Relaxed structures from a DFT study of XeF2 adsorbed on bare Ni(111)

They can include metastable forms and reference structures, such as a clean host or a free molecule. Learned potentials proposed many of the starting structures, and made any amorphous part.

A slab (F2Ni64Xe, net moment 50.1 μB), relaxed in r2SCAN+rVV10 with the first 32 atoms held:
67
Lattice="9.8011 0 0 -4.9006 8.488 0 0 0 27" pbc="T T F"
Ni 0 1.415 5
Ni 2.45 1.415 5
Ni 4.901 1.415 5
Ni 7.351 1.415 5
Ni -1.225 3.537 5
Ni 1.225 3.537 5
Ni 3.675 3.537 5
Ni 6.126 3.537 5
Ni -2.45 5.659 5
Ni 0 5.659 5
Ni 2.45 5.659 5
Ni 4.901 5.659 5
Ni -3.675 7.781 5
Ni -1.225 7.781 5
Ni 1.225 7.781 5
Ni 3.675 7.781 5
Ni 1.225 0.707 7.001
Ni 3.675 0.707 7.001
Ni 6.126 0.707 7.001
Ni 8.576 0.707 7.001
Ni 0 2.829 7.001
Ni 2.45 2.829 7.001
Ni 4.901 2.829 7.001
Ni 7.351 2.829 7.001
Ni -1.225 4.951 7.001
Ni 1.225 4.951 7.001
Ni 3.675 4.951 7.001
Ni 6.126 4.951 7.001
Ni -2.45 7.073 7.001
Ni 0 7.073 7.001
Ni 2.45 7.073 7.001
Ni 4.901 7.073 7.001
Ni 9.799 0.001 9.039
Ni -1.203 2.113 8.989
Ni 1.231 2.119 8.987
Ni 3.683 2.116 8.976
Ni 6.14 2.113 8.981
Ni -2.417 4.225 9.02
Ni 0.018 4.233 9.004
Ni 2.448 4.245 9.043
Ni 4.91 4.24 8.976
Ni -3.667 6.359 8.975
Ni -1.208 6.356 8.989
Ni 1.243 6.356 9.004
Ni 3.681 6.362 8.987
Ni -2.44 8.484 8.975
Ni 0.033 8.468 9.019
Ni 2.469 8.473 8.989
Ni 2.504 1.384 10.949
Ni 7.324 1.43 10.948
Ni 4.954 5.627 10.949
Ni 0.022 1.362 11.022
Ni 4.911 1.419 10.973
Ni -1.254 3.544 11.011
Ni 1.282 3.537 11.023
Ni 3.714 3.514 10.966
Ni 6.127 3.525 10.973
Ni 2.478 5.609 11.023
Ni -2.449 5.657 10.966
Ni -0.024 5.672 10.999
Ni -3.636 7.758 10.963
Ni -1.223 7.78 10.966
Ni 1.204 7.802 11.011
Ni 3.732 7.787 11.021
F 0.016 2.807 12.416
F 2.477 7.07 12.416
Xe -0.179 5.758 14.035

A slab (F2Ni64Xe, net moment 50.5 μB), relaxed in r2SCAN+rVV10 with the first 32 atoms held:
67
Lattice="9.8011 0 0 -4.9006 8.488 0 0 0 27" pbc="T T F"
Ni 0 1.415 5
Ni 2.45 1.415 5
Ni 4.901 1.415 5
Ni 7.351 1.415 5
Ni -1.225 3.537 5
Ni 1.225 3.537 5
Ni 3.675 3.537 5
Ni 6.126 3.537 5
Ni -2.45 5.659 5
Ni 0 5.659 5
Ni 2.45 5.659 5
Ni 4.901 5.659 5
Ni -3.675 7.781 5
Ni -1.225 7.781 5
Ni 1.225 7.781 5
Ni 3.675 7.781 5
Ni 1.225 0.707 7.001
Ni 3.675 0.707 7.001
Ni 6.126 0.707 7.001
Ni 8.576 0.707 7.001
Ni 0 2.829 7.001
Ni 2.45 2.829 7.001
Ni 4.901 2.829 7.001
Ni 7.351 2.829 7.001
Ni -1.225 4.951 7.001
Ni 1.225 4.951 7.001
Ni 3.675 4.951 7.001
Ni 6.126 4.951 7.001
Ni -2.45 7.073 7.001
Ni 0 7.073 7.001
Ni 2.45 7.073 7.001
Ni 4.901 7.073 7.001
Ni -1.216 2.117 8.987
Ni 1.239 2.116 8.988
Ni 3.691 2.137 9.016
Ni 6.136 2.139 9.016
Ni -2.446 4.243 8.986
Ni 0.01 4.243 8.985
Ni 2.468 4.244 8.988
Ni 4.911 4.244 9.018
Ni 3.708 6.339 9.027
Ni 6.113 6.338 9.028
Ni -1.226 6.352 9.012
Ni 1.25 6.352 9.012
Ni -4.89 8.473 8.979
Ni -2.438 8.477 8.974
Ni 0.012 8.483 8.971
Ni 2.461 8.479 8.974
Ni 0.018 1.4 10.979
Ni 2.464 1.393 10.971
Ni 4.92 1.384 10.97
Ni 7.375 1.393 10.971
Ni -1.174 3.492 10.95
Ni 1.21 3.493 10.95
Ni 3.665 3.467 11.021
Ni 6.172 3.469 11.024
Ni -2.377 5.675 10.986
Ni 0.019 5.653 11.003
Ni 2.412 5.676 10.989
Ni -3.652 7.828 10.954
Ni -1.202 7.792 10.955
Ni 1.239 7.792 10.955
Ni 3.688 7.827 10.956
Ni 4.919 5.71 11.156
F 3.543 4.895 12.427
F 6.282 4.901 12.429
Xe 0.015 5.41 14.087

A slab (F2Ni64Xe, net moment 40.7 μB), relaxed in rev-vdW-DF2 with the first 32 atoms held:
67
Lattice="9.8913 0 0 -4.9457 8.5661 0 0 0 27.2484" pbc="T T F"
Ni 0 1.428 5.046
Ni 2.472 1.428 5.046
Ni 4.946 1.428 5.046
Ni 7.419 1.428 5.046
Ni -1.236 3.57 5.046
Ni 1.236 3.57 5.046
Ni 3.709 3.57 5.046
Ni 6.182 3.57 5.046
Ni -2.473 5.711 5.046
Ni 0 5.711 5.046
Ni 2.473 5.711 5.046
Ni 4.946 5.711 5.046
Ni -3.709 7.853 5.046
Ni -1.236 7.853 5.046
Ni 1.236 7.853 5.046
Ni 3.709 7.853 5.046
Ni 1.236 0.714 7.065
Ni 3.709 0.714 7.065
Ni 6.182 0.714 7.065
Ni 8.655 0.714 7.065
Ni 0 2.855 7.065
Ni 2.472 2.855 7.065
Ni 4.946 2.855 7.065
Ni 7.419 2.855 7.065
Ni -1.236 4.997 7.065
Ni 1.236 4.997 7.065
Ni 3.709 4.997 7.065
Ni 6.182 4.997 7.065
Ni -2.473 7.138 7.065
Ni 0 7.138 7.065
Ni 2.473 7.138 7.065
Ni 4.946 7.138 7.065
Ni 9.88 0.006 9.127
Ni -1.227 2.139 9.076
Ni 1.237 2.141 9.074
Ni 3.711 2.14 9.064
Ni 6.182 2.141 9.064
Ni -2.453 4.27 9.101
Ni 0.005 4.279 9.083
Ni 2.461 4.29 9.128
Ni 4.947 4.282 9.064
Ni -3.707 6.423 9.063
Ni -1.234 6.423 9.068
Ni 1.242 6.422 9.083
Ni 3.709 6.424 9.074
Ni -2.471 8.565 9.063
Ni 0.02 8.555 9.101
Ni 2.479 8.559 9.076
Ni 2.508 1.408 11.049
Ni 7.387 1.446 11.03
Ni 4.98 5.69 11.049
Ni 0.015 1.386 11.112
Ni 4.939 1.439 11.07
Ni -1.283 3.588 11.11
Ni 1.28 3.573 11.112
Ni 3.735 3.554 11.069
Ni 6.169 3.568 11.07
Ni -2.484 5.718 11.065
Ni -0.032 5.729 11.06
Ni 2.491 5.67 11.112
Ni -3.683 7.837 11.067
Ni -1.249 7.858 11.065
Ni 1.196 7.882 11.11
Ni 3.753 7.859 11.112
F 0.003 2.844 12.53
F 2.484 7.141 12.53
Xe -0.306 5.888 14.255

A slab (F2Ni64Xe, net moment 40.9 μB), relaxed in vdW-DF2 with the first 32 atoms held:
67
Lattice="10.2343 0 0 -5.1172 8.8632 0 0 0 28.1934" pbc="T T F"
Ni 0 1.478 5.221
Ni 2.558 1.478 5.221
Ni 5.118 1.478 5.221
Ni 7.676 1.478 5.221
Ni -1.279 3.693 5.221
Ni 1.279 3.693 5.221
Ni 3.837 3.693 5.221
Ni 6.397 3.693 5.221
Ni -2.558 5.909 5.221
Ni 0 5.909 5.221
Ni 2.558 5.909 5.221
Ni 5.118 5.909 5.221
Ni -3.837 8.125 5.221
Ni -1.279 8.125 5.221
Ni 1.279 8.125 5.221
Ni 3.837 8.125 5.221
Ni 1.279 0.738 7.31
Ni 3.837 0.738 7.31
Ni 6.397 0.738 7.31
Ni 8.955 0.738 7.31
Ni 0 2.954 7.31
Ni 2.558 2.954 7.31
Ni 5.118 2.954 7.31
Ni 7.676 2.954 7.31
Ni -1.279 5.17 7.31
Ni 1.279 5.17 7.31
Ni 3.837 5.17 7.31
Ni 6.397 5.17 7.31
Ni -2.558 7.386 7.31
Ni 0 7.386 7.31
Ni 2.558 7.386 7.31
Ni 5.118 7.386 7.31
Ni 2.556 0.001 9.373
Ni -1.27 2.216 9.395
Ni 1.274 2.218 9.39
Ni 3.835 2.216 9.373
Ni 6.395 2.217 9.375
Ni -2.538 4.419 9.422
Ni 0.003 4.425 9.398
Ni 5.115 4.433 9.373
Ni -1.28 6.647 9.377
Ni 1.287 6.647 9.398
Ni 6.394 6.648 9.373
Ni 3.833 6.65 9.39
Ni 0.021 8.851 9.422
Ni 2.563 8.855 9.395
Ni 10.216 0.01 9.453
Ni 2.541 4.442 9.452
Ni 2.598 1.454 11.427
Ni 7.629 1.504 11.41
Ni -0.047 5.936 11.421
Ni 5.157 5.885 11.427
Ni 0.014 1.414 11.512
Ni 5.103 1.495 11.456
Ni -1.358 3.734 11.508
Ni 1.341 3.71 11.508
Ni 3.866 3.676 11.452
Ni 6.373 3.696 11.456
Ni 2.574 5.846 11.508
Ni -2.576 5.925 11.452
Ni -3.81 8.108 11.452
Ni -1.302 8.131 11.452
Ni 3.899 8.144 11.512
Ni 1.204 8.172 11.508
F 0 2.956 12.913
F 2.557 7.385 12.913
Xe -0.125 5.981 15.062
